Relaxed crystal structures

Ti7NbN8 (Fm-3m), relaxed in r2SCAN+rVV10:
{"group": "Fm-3m", "cell": {"a": 8.499}, "sites": [["Ti", "4a", 0, 0, 0], ["Ti", "24d", 0, 0.25, 0.25], ["Nb", "4b", 0.5, 0.5, 0.5], ["N", "8c", 0.25, 0.25, 0.25], ["N", "24e", 0.246, 0, 0]]}

Ti3NbC4 (Cmmm), relaxed in r2SCAN+rVV10:
{"group": "Cmmm", "cell": {"a": 6.169, "b": 8.716, "c": 3.088}, "sites": [["Ti", "2a", 0, 0, 0], ["Ti", "4f", 0.25, 0.25, 0.5], ["Nb", "2b", 0.5, 0, 0], ["C", "4h", 0.2462, 0, 0.5], ["C", "4i", 0, 0.2483, 0]]}

Ti7Nb3Ga3Sb3 (P-62m), relaxed in r2SCAN+rVV10:
{"group": "P-62m", "cell": {"a": 7.824, "c": 5.27}, "sites": [["Ti", "3f", 0.2173, 0, 0], ["Ti", "4h", "1/3", "2/3", 0.2619], ["Nb", "3g", 0.7458, 0, 0.5], ["Ga", "3g", 0.3877, 0, 0.5], ["Sb", "3f", 0.5936, 0, 0]]}

Ti5NbC5 (C2/m), relaxed in r2SCAN+rVV10:
{"group": "C2/m", "cell": {"a": 9.721, "b": 4.346, "c": 6.156, "beta": 108.46}, "sites": [["Ti", "2a", 0, 0, 0], ["Ti", "4i", 0.3225, 0, 0.1695], ["Ti", "4i", 0.329, 0, 0.6537], ["Nb", "2c", 0, 0, 0.5], ["C", "2d", 0, 0.5, 0.5], ["C", "4i", 0.1684, 0, 0.3299], ["C", "4i", 0.1685, 0, 0.8395]]}

Ti5NbC5 (Cm), relaxed in r2SCAN+rVV10:
{"group": "Cm", "cell": {"a": 5.336, "b": 9.252, "c": 5.316, "beta": 109.53}, "sites": [["Nb", "2a", 0.745, 0, 0.255], ["Ti", "2a", 0.2703, 0, 0.729], ["Ti", "4b", 0.2685, 0.1758, 0.2469], ["Ti", "4b", 0.746, 0.1765, 0.7393], ["C", "4b", 0.004, 0.3315, -0.0089], ["C", "4b", 0.009, 0.1679, 0.4954], ["C", "2a", 0.0059, 0.5, 0.4936]]}

Ti8Nb (I4/mmm), relaxed in r2SCAN+rVV10:
{"group": "I4/mmm", "cell": {"a": 8.74, "c": 4.072}, "sites": [["Ti", "8h", 0.3311, 0.3311, 0], ["Ti", "8i", 0.3359, 0, 0], ["Nb", "2a", 0, 0, 0]]}

Ti8Nb (P6/mmm), relaxed in r2SCAN+rVV10:
{"group": "P6/mmm", "cell": {"a": 4.629, "c": 8.347}, "sites": [["Nb", "1a", 0, 0, 0], ["Ti", "2e", 0, 0, 0.3335], ["Ti", "4h", "1/3", "2/3", 0.1655], ["Ti", "2d", "1/3", "2/3", 0.5]]}

Ti8Nb (P6/mmm), relaxed in PBEsol:
{"group": "P6/mmm", "cell": {"a": 4.549, "c": 8.354}, "sites": [["Nb", "1a", 0, 0, 0], ["Ti", "2e", 0, 0, 0.3342], ["Ti", "4h", "1/3", "2/3", 0.1646], ["Ti", "2d", "1/3", "2/3", 0.5]]}

Ti4NbIn3 (I4/mmm), relaxed in r2SCAN+rVV10:
{"group": "I4/mmm", "cell": {"a": 4.596, "c": 13.821}, "sites": [["Ti", "8g", 0, 0.5, 0.1196], ["Nb", "2a", 0, 0, 0], ["In", "2b", 0, 0, 0.5], ["In", "4e", 0, 0, 0.2438]]}

Ti4NbIn3 (P4/mmm), relaxed in r2SCAN+rVV10:
{"group": "P4/mmm", "cell": {"a": 6.371, "c": 3.61}, "sites": [["Nb", "1a", 0, 0, 0], ["In", "1c", 0.5, 0.5, 0], ["In", "2f", 0, 0.5, 0], ["Ti", "4k", 0.2388, 0.2388, 0.5]]}

Ti3NbC4 (R-3m), relaxed in r2SCAN+rVV10:
{"group": "R-3m", "cell": {"a": 3.088, "c": 30.163}, "sites": [["Nb", "3a", 0, 0, 0], ["Ti", "3b", 0, 0, 0.5], ["Ti", "6c", 0, 0, 0.2484], ["C", "6c", 0, 0, 0.3764], ["C", "6c", 0, 0, 0.1255]]}
